Relaxed structures from a DFT study of these cases:
- an O vacancy with added H near the interface of amorphous HfO2 on amorphous InGaZn4O7
- an O vacancy near the interface of amorphous HfO2 on amorphous InGaZn4O7

They can include metastable forms and reference structures, such as a clean host or a free molecule. Learned potentials proposed many of the starting structures, and made any amorphous part.

A periodic cell (Ga11HHf40In11O156Zn44, charge +1), relaxed in HSE06:
263
Lattice="11 0 0 0 11 0 0 0 26.5684" pbc="T T T"
O 4.42 8.637 0.05
O 2.968 6.497 0.606
O 10.949 7.144 0.55
In 1.474 2.582 0.835
O 6.777 9.013 0.91
O 9.722 9.527 0.908
Zn 0.143 10.847 1.04
Zn 7.321 7.146 1.108
O 6.165 5.583 1.305
Zn 2.885 8.422 1.338
O 1.894 10.032 1.331
Zn 5.885 1.855 1.439
O 5.177 0.031 1.47
O 1.305 4.537 1.462
In 7.987 10.556 1.561
Zn 4.399 6.026 1.937
O 10.847 1.645 1.993
Zn 3.327 0.134 2.094
O 7.791 1.486 2.25
Zn 10.158 7.933 2.199
O 2.609 1.917 2.461
Zn 5.541 9.252 2.49
O 5.335 3.308 2.566
Ga 9.274 2.407 2.745
O 8.849 4.163 2.709
Zn 6.87 4.417 2.733
O 8.406 7.272 2.794
O 4.261 7.869 2.777
Zn 1.456 5.226 3.226
O 3.435 5.512 3.627
O 7.062 10.018 3.584
Zn 0.955 1.897 3.694
O 0.075 6.53 3.664
In 3.704 3.269 3.751
O 3.999 10.595 3.94
O 10.245 9.193 3.959
In 8.995 5.732 4.153
Zn 5.774 0.278 4.425
O 1.696 3.574 4.441
Zn 8.168 8.651 4.386
O 9.918 1.9 4.475
Ga 3.712 7.195 4.473
O 2.191 8.368 4.552
O 7.031 4.934 4.653
Zn 10.079 10.97 4.723
Ga 0.403 7.956 4.787
O 1.275 0.364 5.048
O 4.989 2.135 5.037
Ga 2.719 10.082 5.092
Zn 6.33 3.425 5.553
O 8.237 7.228 5.696
O 5.03 7.494 5.697
O 9.973 4.964 5.877
Zn 0.964 4.673 5.953
Zn 9.505 3.065 6.076
Zn 6.467 6.207 6.147
O 8.949 10.543 6.233
O 6.029 10.967 6.407
O 2.23 6.014 6.465
Ga 1.205 1.378 6.614
O 0.056 7.903 6.573
Zn 4.66 1.397 6.791
O 7.744 2.483 6.791
Zn 5.263 9.101 6.811
O 3.28 9.653 6.798
O 0.369 2.951 6.936
O 5.303 4.565 6.922
Ga 7.681 0.593 7.012
Zn 10.246 9.551 7.321
O 2.844 1.25 7.424
In 9.394 6.546 7.356
Zn 3.643 5.288 7.548
O 0.32 0.184 7.72
Zn 1.871 7.522 7.678
O 7.527 5.652 8.091
Ga 2.61 10.496 8.382
O 5.256 2.079 8.54
In 6.514 3.785 8.501
O 6.19 8.693 8.477
Zn 0.566 3.816 8.727
O 10.636 5.512 8.74
O 9.497 8.375 8.722
O 7.747 0.342 8.874
O 1.539 9.036 8.877
O 2.513 4.062 8.994
O 3.455 6.86 8.978
Zn 3.34 2.313 9.259
Ga 0.279 0.841 9.442
O 4.149 10.37 9.448
Zn 5.78 0.495 9.498
Zn 4.56 8.392 9.619
In 7.834 9.295 9.661
O 10.483 2.447 9.781
O 2.033 0.787 9.888
In 6.645 6.547 9.855
O 5.29 4.776 10.121
Zn 8.586 1.597 10.188
In 0.011 8.88 10.301
O 7.373 3.107 10.438
O 10.158 10.783 10.38
In 3.271 5.412 10.487
Ga 10.3 5.851 10.483
O 8.504 6.064 10.961
O 4.072 1.981 11.138
O 0.558 7.052 11.076
O 6.556 10.659 11.183
H 5.877 9.912 11.286
Zn 5.567 3.263 11.408
O 8.891 8.846 11.459
In 3.388 10.834 11.46
Zn 8.434 4.239 11.649
O 4.679 9.052 11.588
O 10.468 4.439 11.694
Zn 10.764 2.529 11.788
O 1.647 9.702 11.948
O 2.235 4.484 12.12
Zn 2.075 7.836 12.181
Zn 9.359 10.572 12.215
O 9.041 1.525 12.263
Zn 2.667 2.594 12.289
O 3.671 6.623 12.27
Zn 8.325 7.35 12.527
Ga 4.973 7.784 12.84
O 1.028 1.678 12.941
Zn 0.573 5.36 13.079
O 5.177 3.948 13.237
Zn 6.255 10.914 13.177
O 4.311 0.358 13.383
O 6.542 7.01 13.397
O 8.246 4.086 13.575
Zn 3.495 5.007 13.601
Zn 1.024 10.721 13.656
O 1.356 7.073 13.806
O 6.652 1.692 13.907
Ga 8.383 2.266 13.889
O 9.536 6.625 13.898
O 10.171 9.916 13.867
Zn 6.536 5.054 13.969
O 3.014 2.821 14.281
O 7.142 9.602 14.304
Zn 10.719 8.074 14.36
O 10.956 4.179 14.625
O 4.484 8.249 14.621
Hf 4.899 2.255 14.745
O 2.147 9.643 14.916
Hf 1.147 2.573 14.966
Zn 4.018 10.243 14.974
O 9.396 1.504 15.213
Hf 9.3 5.192 15.326
O 3.087 5.656 15.411
Hf 8.767 10.307 15.399
Hf 2.512 7.612 15.46
Hf 6.568 7.842 15.545
O 0.989 0.767 15.589
O 7.284 5.871 15.608
O 4.746 0.738 16.119
O 5.106 3.745 16.065
O 8.463 8.329 16.121
O 8.19 3.72 16.229
O 0.646 7.852 16.196
O 7.551 0.466 16.539
O 10.264 9.918 16.64
O 1.874 3.242 16.738
Hf 1.306 10.229 16.898
O 5.399 6.612 16.973
O 5.84 9.133 16.955
O 9.796 5.984 17.096
O 2.946 8.784 17.148
Hf 3.377 4.604 17.159
Hf 8.741 2.057 17.269
Hf 6.636 4.728 17.393
Hf 10.117 7.964 17.526
Hf 5.882 0.096 17.71
O 1.959 0.664 18.077
O 10.268 3.483 18.063
Hf 4.499 7.941 18.178
O 10.197 0.994 18.278
O 2.963 6.258 18.255
O 7.276 2.913 18.366
Hf 0.93 2.279 18.493
O 4.908 4.307 18.5
O 7.708 5.844 18.736
O 0.387 9.316 18.672
O 8.752 8.688 18.912
O 7.545 0.366 18.997
O 4.778 9.888 18.982
O 2.346 3.827 19.12
O 5.108 1.506 19.203
Hf 9.595 5.106 19.177
O 0.211 6.74 19.213
Hf 9.371 10.617 19.599
O 5.646 7.428 19.821
Hf 4.207 3.25 20.087
Hf 1.826 5.683 20.054
Hf 7.68 7.685 20.289
Hf 7.244 2.037 20.366
O 8.686 3.665 20.406
Hf 1.127 8.848 20.434
O 0.679 2.013 20.493
Hf 4.393 0.004 20.568
O 2.752 7.566 20.585
O 2.433 10.352 20.614
O 10.986 4.667 20.72
O 9.027 1.163 20.843
O 9.007 6.409 20.924
O 5.903 3.46 21.096
O 10.901 10.386 21.059
O 3.371 1.698 21.189
O 3.514 4.953 21.175
O 8.378 9.536 21.277
O 6.194 0.536 21.418
Hf 10.077 2.771 21.557
Hf 4.71 7.418 21.668
Hf 1.612 0.774 21.879
O 4.75 9.469 21.883
O 10.981 7.999 22.045
O 6.737 7.997 22.14
O 1.4 5.95 22.301
Hf 10.216 5.918 22.474
O 7.808 2.551 22.644
O 5.731 5.913 22.61
Hf 6.646 10.047 22.697
O 10.851 1.18 22.942
O 1.694 3.203 22.908
Hf 9.934 9.894 22.872
Hf 6.529 4.106 22.976
O 1.589 9.741 23.026
Hf 2.9 4.644 23.119
O 10.295 3.976 23.191
O 3.573 7.352 23.344
O 8.273 5.52 23.43
Hf 1.541 7.712 23.474
O 8.315 10.918 23.534
O 4.603 3.51 23.611
O 2.382 0.991 23.805
O 8.866 8.299 23.778
Hf 7.135 7.114 24.098
O 5.745 0.631 24.221
Hf 0.525 2.48 24.506
O 10.951 6.749 24.475
O 6.109 8.932 24.469
Hf 7.754 1.529 24.627
O 2.439 5.717 24.803
O 10.777 9.723 24.781
Hf 4.075 1.91 24.854
Zn 9.14 4.163 24.892
O 7.186 3.603 24.952
Hf 1.855 10.448 25.049
O 9.541 2.134 25.092
O 5.618 6.136 25.22
O 2.136 8.417 25.288
Hf 3.925 7.167 25.429
O 2.401 2.958 25.56
O 10.994 4.137 25.734
Hf 9.855 8.137 25.66
O 3.69 0.06 25.753
O 8.19 7.051 25.911
O 0.824 0.939 26.043
Hf 5.589 10.217 26.035
O 7.327 0.387 26.271
Zn 5.929 4.432 26.262
O 5.123 2.638 26.363
Hf 1.095 5.684 26.385

A periodic cell (Ga11HHf40In11O156Zn44, charge +2, net moment 1 μB), relaxed in HSE06:
263
Lattice="11 0 0 0 11 0 0 0 26.5684" pbc="T T T"
O 4.42 8.633 0.083
O 10.96 7.134 0.535
O 2.973 6.501 0.625
In 1.51 2.546 0.847
O 6.798 9.007 0.907
O 9.747 9.52 0.886
Zn 0.197 10.812 1.046
Zn 7.33 7.133 1.09
O 6.175 5.568 1.306
Zn 5.903 1.838 1.438
Zn 2.893 8.41 1.371
O 5.184 0.018 1.484
O 1.331 4.508 1.476
O 1.888 9.991 1.526
In 8.015 10.552 1.531
Zn 4.415 6.024 1.944
O 10.886 1.622 1.999
Zn 3.351 0.108 2.152
O 7.826 1.471 2.237
Zn 10.188 7.932 2.175
O 2.643 1.901 2.482
Zn 5.57 9.242 2.482
O 5.389 3.269 2.614
Ga 9.311 2.389 2.725
O 8.887 4.146 2.684
Zn 6.912 4.402 2.705
O 8.44 7.248 2.769
O 4.309 7.851 2.812
Zn 1.501 5.205 3.234
O 7.094 10.007 3.59
Zn 0.986 1.868 3.701
O 3.472 5.493 3.652
O 0.115 6.519 3.661
In 3.74 3.237 3.767
O 10.258 9.181 3.964
O 4.038 10.569 3.99
In 9.047 5.707 4.118
Zn 8.191 8.61 4.328
Zn 5.813 0.222 4.467
O 9.937 1.888 4.469
O 1.734 3.543 4.464
Ga 3.753 7.18 4.494
O 7.081 4.908 4.637
O 2.227 8.341 4.599
Zn 10.082 10.958 4.712
Ga 0.43 7.951 4.777
O 1.298 0.34 5.073
O 5.033 2.07 5.062
Ga 2.745 10.059 5.121
Zn 6.342 3.401 5.502
O 8.271 7.219 5.67
O 5.051 7.463 5.764
O 10.006 4.946 5.859
Zn 0.99 4.64 5.953
Zn 9.519 3.05 6.058
Zn 6.51 6.175 6.092
O 9.014 10.602 6.29
O 2.238 5.988 6.489
O 6.059 10.875 6.491
Ga 1.224 1.366 6.624
O 0.086 7.909 6.574
Zn 4.683 1.34 6.809
O 7.749 2.482 6.801
O 3.309 9.632 6.838
O 5.323 4.538 6.898
Zn 5.281 9.04 6.9
Ga 7.697 0.599 7.038
O 0.365 2.922 6.957
In 9.446 6.546 7.304
Zn 10.279 9.55 7.329
O 2.865 1.254 7.44
Zn 3.669 5.257 7.53
Zn 1.905 7.52 7.659
O 0.434 0.128 7.774
O 7.568 5.62 8.004
In 6.55 3.741 8.442
Ga 2.594 10.504 8.388
O 5.259 2.083 8.54
Zn 0.56 3.827 8.732
O 10.613 5.514 8.738
O 9.512 8.38 8.736
O 6.246 8.479 8.698
O 7.738 0.383 8.904
O 1.623 8.984 8.93
O 2.515 4.065 8.989
O 3.501 6.843 8.974
Zn 3.336 2.315 9.248
O 4.17 10.382 9.439
Ga 0.289 0.845 9.476
Zn 5.764 0.57 9.591
In 6.657 6.516 9.663
Zn 4.421 8.42 9.658
In 7.924 9.401 9.692
O 10.49 2.448 9.792
O 2.044 0.78 9.924
O 5.317 4.862 10.089
Zn 8.592 1.65 10.214
In 0.065 8.891 10.31
O 7.356 3.145 10.411
O 10.146 10.761 10.368
In 3.253 5.407 10.486
Ga 10.228 5.898 10.459
O 8.398 6.14 10.905
O 4.091 2.011 11.12
O 0.5 7.052 11.103
O 6.551 10.66 11.193
H 5.884 9.903 11.285
Zn 5.56 3.32 11.393
O 8.845 8.867 11.49
In 3.381 10.829 11.468
Zn 8.367 4.302 11.646
O 4.696 9.02 11.571
O 10.379 4.486 11.668
Zn 10.744 2.588 11.81
O 1.636 9.69 11.941
O 2.188 4.481 12.097
Zn 2.041 7.825 12.212
Zn 9.365 10.591 12.233
O 9.029 1.54 12.252
Zn 2.659 2.592 12.272
O 3.641 6.625 12.255
Zn 8.292 7.381 12.56
O 1.012 1.686 12.918
Ga 4.926 7.782 12.872
Zn 0.51 5.387 13.065
O 5.14 3.972 13.213
Zn 6.241 10.915 13.197
O 4.29 0.331 13.361
O 6.51 7.009 13.376
O 8.2 4.098 13.558
Zn 3.441 5.003 13.596
Zn 1.01 10.729 13.672
O 1.337 7.064 13.826
O 6.624 1.708 13.885
Ga 8.357 2.28 13.888
O 9.527 6.621 13.874
O 10.162 9.914 13.871
Zn 6.491 5.059 13.987
O 2.994 2.821 14.263
O 7.133 9.599 14.299
Zn 10.701 8.071 14.379
O 10.919 4.169 14.59
O 4.46 8.253 14.632
Hf 4.88 2.273 14.743
O 2.126 9.63 14.914
Hf 1.125 2.577 14.958
Zn 3.986 10.25 14.986
O 9.382 1.508 15.196
Hf 9.275 5.192 15.32
O 3.07 5.655 15.401
Hf 8.757 10.31 15.404
Hf 2.491 7.608 15.493
O 0.98 0.763 15.566
O 7.265 5.881 15.599
Hf 6.553 7.854 15.552
O 5.094 3.76 16.046
O 4.728 0.749 16.101
O 8.453 8.329 16.113
O 8.166 3.716 16.206
O 0.626 7.854 16.205
O 7.531 0.479 16.52
O 1.849 3.252 16.722
O 10.246 9.922 16.652
Hf 1.288 10.239 16.906
O 5.386 6.631 16.97
O 5.827 9.149 16.951
O 9.771 5.985 17.076
Hf 3.354 4.615 17.157
O 2.934 8.812 17.152
Hf 8.722 2.062 17.268
Hf 6.622 4.742 17.391
Hf 10.103 7.958 17.539
Hf 5.869 0.113 17.704
O 1.938 0.687 18.063
O 10.247 3.492 18.05
O 2.938 6.282 18.223
Hf 4.487 7.957 18.183
O 10.187 1.004 18.27
O 7.266 2.936 18.359
Hf 0.909 2.299 18.491
O 4.892 4.321 18.484
O 7.695 5.856 18.726
O 0.38 9.313 18.682
O 8.732 8.701 18.905
O 7.543 0.392 18.975
O 4.78 9.904 18.982
O 2.33 3.85 19.107
O 5.106 1.522 19.196
Hf 9.577 5.111 19.174
O 0.176 6.717 19.182
Hf 9.362 10.626 19.591
O 5.633 7.436 19.819
Hf 1.802 5.697 20.05
Hf 4.198 3.274 20.083
Hf 7.667 7.699 20.292
Hf 7.233 2.048 20.36
O 8.671 3.672 20.405
O 0.661 2.04 20.491
Hf 1.136 8.886 20.452
Hf 4.389 0.025 20.564
O 2.742 7.58 20.565
O 2.426 10.395 20.581
O 10.967 4.679 20.726
O 9.012 1.167 20.84
O 8.989 6.419 20.921
O 5.894 3.471 21.094
O 10.889 10.412 21.055
O 3.362 1.726 21.171
O 3.504 4.972 21.162
O 8.367 9.543 21.27
O 6.188 0.546 21.416
Hf 10.052 2.777 21.566
Hf 4.698 7.428 21.667
Hf 1.606 0.805 21.86
O 4.727 9.483 21.881
O 10.968 8.013 22.037
O 6.718 8.013 22.141
O 1.391 5.965 22.293
Hf 10.205 5.923 22.468
O 7.81 2.559 22.642
O 5.724 5.921 22.608
Hf 6.617 10.061 22.707
O 10.857 1.192 22.948
O 1.697 3.231 22.929
Hf 9.905 9.898 22.851
Hf 6.526 4.114 22.973
O 1.624 9.737 22.97
Hf 2.907 4.673 23.118
O 10.286 3.982 23.198
O 3.555 7.324 23.336
O 8.259 5.523 23.423
Hf 1.525 7.72 23.469
O 8.299 10.922 23.533
O 4.599 3.522 23.62
O 2.414 1.004 23.768
O 8.846 8.307 23.774
Hf 7.121 7.116 24.092
O 5.733 0.632 24.22
Hf 0.519 2.496 24.513
O 10.942 6.748 24.46
O 6.075 8.928 24.474
Hf 7.752 1.536 24.628
O 10.8 9.693 24.73
O 2.436 5.717 24.822
Hf 4.078 1.915 24.856
O 7.18 3.604 24.95
Zn 9.131 4.173 24.897
Hf 1.862 10.46 24.974
O 9.538 2.133 25.098
O 5.609 6.142 25.225
O 2.158 8.444 25.27
Hf 3.916 7.179 25.435
O 2.393 2.946 25.572
Hf 9.858 8.128 25.64
O 10.982 4.139 25.742
O 3.673 0.056 25.756
O 8.195 7.037 25.898
O 0.841 0.904 26.034
Hf 5.574 10.216 26.043
O 7.312 0.39 26.268
Zn 5.919 4.431 26.252
O 5.117 2.636 26.379
Hf 1.103 5.66 26.405

A periodic cell (Ga11Hf40In11O157Zn44), relaxed in r2SCAN:
263
Lattice="11 0 0 0 11 0 0 0 26.5684" pbc="T T T"
O 4.42 8.594 0.096
O 10.956 7.117 0.549
O 2.968 6.455 0.638
In 1.465 2.549 0.846
O 6.771 8.972 0.915
O 9.713 9.492 0.883
Zn 0.113 10.821 1.043
Zn 7.328 7.11 1.106
O 1.898 9.992 1.169
O 6.156 5.561 1.284
Zn 2.88 8.371 1.412
Zn 5.859 1.801 1.477
O 1.272 4.504 1.474
O 5.161 10.977 1.499
In 7.983 10.513 1.605
O 10.829 1.589 1.993
Zn 4.409 5.975 1.984
Zn 3.294 0.065 2.094
Zn 10.153 7.917 2.187
O 7.762 1.464 2.264
O 2.589 1.85 2.466
O 5.315 3.294 2.54
Zn 5.515 9.146 2.496
O 8.864 4.148 2.604
Ga 9.262 2.385 2.734
Zn 6.885 4.362 2.672
O 8.395 7.263 2.762
O 4.212 7.802 2.856
Zn 1.412 5.178 3.244
O 3.401 5.424 3.591
O 0.062 6.535 3.629
O 7.002 9.971 3.569
Zn 0.933 1.852 3.718
In 3.685 3.216 3.76
O 10.204 9.191 3.91
O 3.903 10.572 3.955
In 9.017 5.7 4.089
Zn 5.699 0.209 4.389
O 1.661 3.533 4.438
Zn 8.164 8.682 4.407
O 9.896 1.905 4.469
O 2.119 8.397 4.486
O 7.063 4.883 4.578
Ga 3.518 7.063 4.567
Zn 10.068 10.972 4.685
Ga 0.351 7.966 4.777
O 4.992 2.053 5.007
O 1.195 0.316 5.076
Ga 2.664 10.055 5.154
Zn 6.34 3.361 5.453
O 8.226 7.207 5.634
O 10.005 4.955 5.843
O 4.896 7.296 5.815
Zn 1.014 4.66 5.957
Zn 9.486 3.061 6.081
Zn 6.531 6.149 6.052
O 8.816 10.47 6.082
O 2.287 6.143 6.166
O 5.871 10.808 6.371
O 0.032 7.964 6.586
Ga 1.124 1.323 6.663
O 7.692 2.426 6.715
Zn 4.611 1.349 6.766
O 5.332 4.508 6.819
Ga 7.547 0.513 6.901
O 0.357 2.95 6.931
Zn 5.205 8.953 6.868
O 3.151 9.481 6.885
Zn 3.916 5.712 7.189
In 9.402 6.545 7.297
Zn 10.049 9.579 7.291
O 2.804 1.127 7.398
Zn 1.909 7.683 7.543
O 0.215 0.137 7.762
O 7.564 5.574 7.97
In 6.534 3.697 8.413
O 5.112 2.102 8.523
O 6.159 8.366 8.5
Ga 2.538 10.449 8.485
O 9.198 8.375 8.643
O 7.444 0.281 8.706
Zn 0.485 3.809 8.742
O 10.612 5.554 8.727
O 3.464 6.906 8.703
O 1.486 8.983 9.007
Zn 3.218 2.406 9.147
O 2.365 4.102 9.085
Zn 5.653 0.559 9.539
Ga 0.137 0.808 9.515
In 6.71 6.547 9.63
Zn 4.466 8.333 9.695
O 4.103 10.272 9.662
O 1.986 0.83 9.835
O 10.547 2.498 9.839
In 7.594 9.44 9.854
O 5.324 4.974 10.074
In 10.681 8.82 10.103
O 9.662 10.886 10.109
In 3.243 5.537 10.316
Zn 8.213 1.351 10.413
O 7.329 3.117 10.443
Ga 10.237 5.843 10.467
O 8.398 6.081 10.914
O 6.727 0.064 11.139
O 3.947 2.275 11.122
O 0.4 7.12 11.105
O 6.133 8.151 11.062
Zn 5.549 3.425 11.352
In 3.37 0.23 11.461
O 3.695 7.388 11.531
O 8.9 8.854 11.494
O 0.526 10.318 11.463
Zn 8.407 4.226 11.648
O 10.459 4.514 11.744
Zn 10.725 2.571 11.773
Zn 1.935 7.958 11.975
Zn 2.529 2.925 12.234
O 2.387 4.869 12.236
O 1.763 9.96 12.22
Zn 9.537 10.582 12.185
O 9.117 1.535 12.35
Zn 8.294 7.361 12.522
Ga 5.162 7.798 12.616
O 1.044 1.863 13.009
Zn 6.386 10.912 13.012
Zn 0.569 5.529 13.053
O 5.236 3.996 13.231
O 4.418 0.367 13.311
O 6.557 6.922 13.478
O 8.319 4.108 13.609
O 1.432 7.257 13.703
Zn 3.579 4.922 13.797
Ga 8.438 2.28 13.927
O 9.574 6.667 13.891
O 10.212 9.985 13.938
Zn 0.963 10.96 13.902
O 6.712 1.681 13.967
Zn 6.606 5.014 14.054
O 3.07 2.915 14.272
Zn 10.734 8.143 14.313
O 7.157 9.597 14.275
O 4.49 8.298 14.381
Hf 4.965 2.267 14.734
O 0.058 4.327 14.669
Zn 4.128 10.27 14.91
Hf 1.212 2.72 15.018
O 2.21 9.813 14.999
O 9.436 1.525 15.271
Hf 9.357 5.249 15.352
Hf 2.543 7.733 15.363
Hf 8.761 10.312 15.401
O 3.116 5.768 15.455
Hf 6.585 7.847 15.505
O 0.998 0.925 15.714
O 7.35 5.897 15.677
O 5.174 3.788 16.036
O 4.763 0.775 16.106
O 0.667 7.849 16.127
O 8.466 8.349 16.138
O 8.276 3.748 16.26
O 7.571 0.476 16.555
O 10.299 9.948 16.634
O 1.978 3.339 16.783
O 5.377 6.602 16.948
O 5.788 9.158 16.865
Hf 1.354 10.297 16.954
O 9.85 6.012 17.145
Hf 3.457 4.702 17.209
O 2.936 8.766 17.161
Hf 8.81 2.055 17.271
Hf 6.698 4.712 17.408
Hf 10.17 8.002 17.509
Hf 5.896 0.112 17.704
O 2.055 0.703 18.131
O 10.329 3.5 18.077
Hf 4.51 7.94 18.168
O 10.255 0.995 18.302
O 7.306 2.885 18.357
O 3.033 6.283 18.376
Hf 0.986 2.308 18.526
O 4.964 4.291 18.52
O 0.424 9.345 18.662
O 7.73 5.831 18.757
O 8.792 8.666 18.914
O 7.562 0.328 19.009
O 4.82 9.878 18.972
O 5.127 1.499 19.202
O 2.383 3.836 19.187
Hf 9.634 5.121 19.201
O 0.284 6.8 19.28
Hf 9.399 10.604 19.603
O 5.662 7.424 19.818
Hf 4.235 3.232 20.111
Hf 1.854 5.669 20.138
Hf 7.7 7.682 20.303
Hf 7.27 2.015 20.364
O 8.716 3.652 20.394
Hf 1.125 8.797 20.433
O 0.711 1.996 20.507
O 2.447 10.319 20.608
Hf 4.404 10.973 20.569
O 0.014 4.657 20.728
O 2.754 7.559 20.695
O 9.052 1.145 20.846
O 9.024 6.4 20.948
O 5.937 3.437 21.109
O 10.923 10.357 21.067
O 3.4 1.673 21.214
O 3.58 4.962 21.219
O 8.399 9.52 21.276
O 6.212 0.518 21.418
Hf 10.101 2.759 21.567
Hf 4.731 7.374 21.678
Hf 1.635 0.732 21.9
O 4.754 9.445 21.887
O 0.001 7.971 22.056
O 6.752 7.99 22.152
O 1.425 5.902 22.334
Hf 10.222 5.916 22.528
O 7.854 2.531 22.647
O 5.796 5.884 22.604
Hf 6.644 10.041 22.717
O 10.861 1.154 22.94
O 1.728 3.165 22.904
Hf 9.953 9.865 22.882
Hf 6.566 4.071 22.998
O 1.62 9.715 23.048
O 10.323 3.954 23.202
Hf 2.933 4.605 23.156
O 3.626 7.304 23.376
O 8.303 5.482 23.463
Hf 1.594 7.692 23.465
O 8.333 10.888 23.544
O 4.641 3.471 23.621
O 2.371 0.956 23.841
O 8.894 8.248 23.762
Hf 7.139 7.083 24.098
O 5.767 0.589 24.204
Hf 0.555 2.437 24.509
O 10.98 6.723 24.474
O 6.12 8.897 24.491
Hf 7.772 1.49 24.659
O 2.468 5.664 24.832
O 10.781 9.707 24.792
Hf 4.092 1.869 24.857
Zn 9.167 4.123 24.918
O 7.213 3.565 24.977
O 9.564 2.089 25.099
Hf 1.87 10.4 25.123
O 5.631 6.082 25.212
O 2.148 8.359 25.297
Hf 3.941 7.119 25.473
O 2.431 2.929 25.565
O 0.016 4.099 25.732
Hf 9.865 8.111 25.665
O 3.721 0.021 25.758
O 8.193 7.029 25.91
O 0.824 0.918 26.053
Hf 5.601 10.17 26.062
O 7.339 0.341 26.286
Zn 5.934 4.381 26.278
O 5.153 2.575 26.364
Hf 1.108 5.658 26.403
